Relaxed structures: Fm-3m BaF2(111) on P63/mmc LaSeF(10-12)

6 cells of BaF2(111) on 2 of LaSeF(10-12), with [10-1] along [1-210]; the film is strained by −3.0% and −3.4% in the plane and +3.0% along its normal. The learned potential PET-MAD placed the film on the substrate, for up to three pairs of terminations. DFT then relaxed up to 6 Å on each side of the interface, with the rest of the substrate held and the rest of the film rigid, and the same atoms of each slab alone.

The interface (36 Ba, 100 F, 28 La and 28 Se atoms), relaxed in r2SCAN+rVV10:
192
Lattice="4.2054 0 0 0 21.9254 0 0 0 53.76" pbc="T T F"
F 2.107 9.999 7.112
F 2.107 20.962 7.112
Se 2.1 2.071 7.578
La 0 4.221 7.621
Se 2.1 13.034 7.578
La 0 15.184 7.621
Se 4.202 7.38 7.801
Se 4.202 18.342 7.801
F 2.102 5.147 8.045
F 2.102 16.109 8.045
La 0.004 10.403 8.065
La 0.004 21.366 8.065
F 0.003 1.192 9.876
La 2.103 6.835 9.895
F 0.003 12.155 9.876
La 2.103 17.798 9.895
Se 2.104 9.865 10.409
Se 2.104 20.828 10.409
Se 4.2 4.351 10.471
Se 4.2 15.313 10.471
La 2.106 1.96 10.847
La 2.106 12.922 10.847
F 0.003 7.522 10.938
F 0.003 18.485 10.938
F 2.103 3.621 12.697
La 0 9.102 12.697
F 2.103 14.584 12.697
La 0 20.065 12.697
Se 0 1.283 13.15
Se 2.103 6.765 13.15
Se 0 12.246 13.15
Se 2.103 17.728 13.15
La 0 4.428 13.604
F 2.103 9.909 13.604
La 0 15.39 13.604
F 2.103 20.872 13.604
La 2.103 0.559 15.419
F 0 6.041 15.419
La 2.103 11.522 15.419
F 0 17.003 15.419
Se 2.103 3.703 15.872
Se 0 9.185 15.872
Se 2.103 14.666 15.872
Se 0 20.147 15.872
F 0 1.366 16.326
La 2.103 6.847 16.326
F 0 12.329 16.326
La 2.103 17.81 16.326
La 0 2.979 18.14
F 2.103 8.46 18.14
La 0 13.942 18.14
F 2.103 19.423 18.14
Se 2.103 0.642 18.594
Se 0 6.123 18.594
Se 2.103 11.604 18.594
Se 0 17.086 18.594
F 2.103 3.786 19.048
La 0 9.267 19.048
F 2.103 14.748 19.048
La 0 20.23 19.048
La 2.084 5.414 20.856
F 4.152 10.831 20.925
La 2.122 16.377 20.856
F 0.055 21.793 20.924
Se 0.025 3.018 21.247
Se 4.181 13.981 21.248
Se 2.014 8.522 21.323
Se 2.193 19.485 21.325
F 4.173 6.205 21.797
F 0.033 17.168 21.798
La 2.169 0.618 21.865
La 2.039 11.58 21.866
F 2.166 2.328 23.55
La 3.921 7.883 23.627
F 2.042 13.29 23.552
La 0.287 18.848 23.629
Se 2.136 5.44 24.029
Se 2.07 16.403 24.03
La 0.06 3.201 24.221
Se 3.985 10.954 24.222
La 4.149 14.164 24.221
Se 0.221 21.919 24.221
F 1.75 8.447 24.611
F 2.458 19.413 24.614
F 3.064 2.373 26.087
F 1.141 13.332 26.089
F 3.616 7.731 26.216
F 0.592 18.694 26.22
F 0.855 4.117 26.525
F 3.353 15.078 26.524
Ba 1.381 9.083 27.08
Ba 2.825 20.041 27.087
Ba 3.044 5.413 27.369
Ba 1.164 16.374 27.369
Ba 0.997 1.8 27.552
Ba 3.209 12.762 27.553
F 3.438 10.282 28.191
F 0.769 21.245 28.192
F 1.041 6.747 28.301
F 3.167 17.707 28.303
F 3.102 3.012 28.59
F 1.105 13.976 28.59
F 1.148 9.132 30.016
F 3.061 20.094 30.016
F 3.147 5.476 30.084
F 1.063 16.439 30.085
F 1.042 1.748 30.157
F 3.166 12.711 30.158
Ba 1.049 6.694 31.028
Ba 3.16 17.655 31.029
Ba 3.149 3.026 31.147
Ba 3.211 10.29 31.057
Ba 1.059 13.989 31.147
Ba 0.997 21.253 31.057
F 3.156 0.583 32.052
F 1.053 4.237 32.052
F 3.156 7.892 32.052
F 1.053 11.546 32.052
F 3.156 15.2 32.052
F 1.053 18.855 32.052
F 3.157 3.017 33.786
F 1.054 6.671 33.786
F 3.157 10.325 33.786
F 1.054 13.979 33.786
F 3.157 17.634 33.786
F 1.054 21.288 33.786
Ba 3.156 0.582 34.749
Ba 1.053 4.236 34.749
Ba 3.156 7.891 34.749
Ba 1.053 11.545 34.749
Ba 3.156 15.199 34.749
Ba 1.053 18.853 34.749
F 1.053 1.801 35.712
F 3.156 5.456 35.712
F 1.053 9.11 35.712
F 3.156 12.764 35.712
F 1.053 16.418 35.712
F 3.156 20.073 35.712
F 3.157 0.581 37.445
F 1.054 4.235 37.445
F 3.157 7.889 37.445
F 1.054 11.543 37.445
F 3.157 15.197 37.445
F 1.054 18.852 37.445
Ba 1.053 1.8 38.409
Ba 3.156 5.455 38.409
Ba 1.053 9.109 38.409
Ba 3.156 12.763 38.409
Ba 1.053 16.417 38.409
Ba 3.156 20.071 38.409
F 3.156 3.019 39.371
F 1.053 6.674 39.371
F 3.156 10.328 39.371
F 1.053 13.982 39.371
F 3.156 17.636 39.371
F 1.053 21.291 39.371
F 1.054 1.799 41.105
F 3.157 5.453 41.105
F 1.054 9.107 41.105
F 3.157 12.761 41.105
F 1.054 16.416 41.105
F 3.157 20.07 41.105
Ba 3.15 3.018 42.078
Ba 1.047 6.673 42.078
Ba 3.15 10.327 42.078
Ba 1.047 13.981 42.078
Ba 3.15 17.635 42.078
Ba 1.047 21.29 42.078
F 3.156 0.585 43.056
F 1.053 4.239 43.056
F 3.156 7.894 43.056
F 1.053 11.548 43.056
F 3.156 15.202 43.056
F 1.053 18.857 43.056
F 3.155 3.013 44.754
F 1.052 6.667 44.754
F 3.155 10.321 44.754
F 1.052 13.976 44.754
F 3.155 17.63 44.754
F 1.052 21.284 44.754
Ba 3.152 0.576 45.738
Ba 1.049 4.23 45.738
Ba 3.152 7.885 45.738
Ba 1.049 11.539 45.738
Ba 3.152 15.193 45.738
Ba 1.049 18.847 45.738
F 1.052 1.799 46.658
F 3.155 5.453 46.658
F 1.052 9.107 46.658
F 3.155 12.761 46.658
F 1.052 16.416 46.658
F 3.155 20.07 46.658

The strained slab of Fm-3m BaF2(111) alone (36 Ba and 72 F atoms), relaxed in r2SCAN+rVV10:
108
Lattice="4.2054 0 0 0 21.9254 0 0 0 33.6" pbc="T T F"
F 3.158 0.571 6.726
F 1.057 4.225 6.723
F 3.16 7.881 6.723
F 1.059 11.534 6.726
F 3.158 15.185 6.723
F 1.056 18.843 6.723
Ba 1.054 1.789 7.646
Ba 3.157 5.444 7.643
Ba 1.055 9.098 7.645
Ba 3.159 12.751 7.646
Ba 1.053 16.405 7.643
Ba 3.156 20.06 7.646
F 3.158 3.01 8.627
F 1.055 6.663 8.625
F 3.16 10.318 8.626
F 1.058 13.972 8.627
F 3.158 17.626 8.625
F 1.054 21.28 8.626
F 1.056 1.79 10.323
F 3.159 5.445 10.324
F 1.058 9.1 10.323
F 3.16 12.753 10.323
F 1.056 16.408 10.324
F 3.158 20.062 10.323
Ba 3.158 3.01 11.301
Ba 1.054 6.663 11.3
Ba 3.158 10.318 11.301
Ba 1.054 13.972 11.3
Ba 3.158 17.626 11.3
Ba 1.054 21.28 11.301
F 3.158 0.577 12.272
F 1.056 4.231 12.272
F 3.158 7.885 12.272
F 1.056 11.54 12.272
F 3.158 15.194 12.272
F 1.056 18.848 12.272
F 3.159 3.01 14.006
F 1.057 6.665 14.006
F 3.159 10.319 14.006
F 1.057 13.973 14.006
F 3.159 17.627 14.006
F 1.057 21.282 14.006
Ba 3.158 0.576 14.969
Ba 1.056 4.23 14.969
Ba 3.158 7.884 14.969
Ba 1.056 11.539 14.969
Ba 3.158 15.193 14.969
Ba 1.056 18.847 14.969
F 1.056 1.795 15.931
F 3.158 5.449 15.931
F 1.056 9.104 15.931
F 3.158 12.758 15.931
F 1.056 16.412 15.931
F 3.158 20.066 15.931
F 3.159 0.574 17.665
F 1.057 4.228 17.665
F 3.159 7.883 17.665
F 1.057 11.537 17.665
F 3.159 15.191 17.665
F 1.057 18.845 17.665
Ba 1.056 1.794 18.628
Ba 3.158 5.448 18.628
Ba 1.056 9.102 18.628
Ba 3.158 12.757 18.628
Ba 1.056 16.411 18.628
Ba 3.158 20.065 18.628
F 3.158 3.013 19.59
F 1.056 6.667 19.59
F 3.158 10.322 19.59
F 1.056 13.976 19.59
F 3.158 17.63 19.59
F 1.056 21.284 19.59
F 1.057 1.792 21.324
F 3.159 5.447 21.324
F 1.057 9.101 21.324
F 3.159 12.755 21.324
F 1.057 16.409 21.324
F 3.159 20.063 21.324
Ba 3.152 3.012 22.297
Ba 1.049 6.666 22.297
Ba 3.152 10.32 22.297
Ba 1.049 13.975 22.297
Ba 3.152 17.629 22.297
Ba 1.049 21.283 22.297
F 3.158 0.579 23.276
F 1.056 4.233 23.276
F 3.158 7.887 23.276
F 1.056 11.542 23.276
F 3.158 15.196 23.276
F 1.056 18.85 23.276
F 3.157 3.006 24.974
F 1.054 6.661 24.974
F 3.157 10.315 24.974
F 1.054 13.969 24.974
F 3.157 17.623 24.974
F 1.054 21.278 24.974
Ba 3.155 0.57 25.957
Ba 1.052 4.224 25.957
Ba 3.155 7.878 25.957
Ba 1.052 11.532 25.957
Ba 3.155 15.187 25.957
Ba 1.052 18.841 25.957
F 1.054 1.792 26.878
F 3.157 5.447 26.878
F 1.054 9.101 26.878
F 3.157 12.755 26.878
F 1.054 16.409 26.878
F 3.157 20.064 26.878
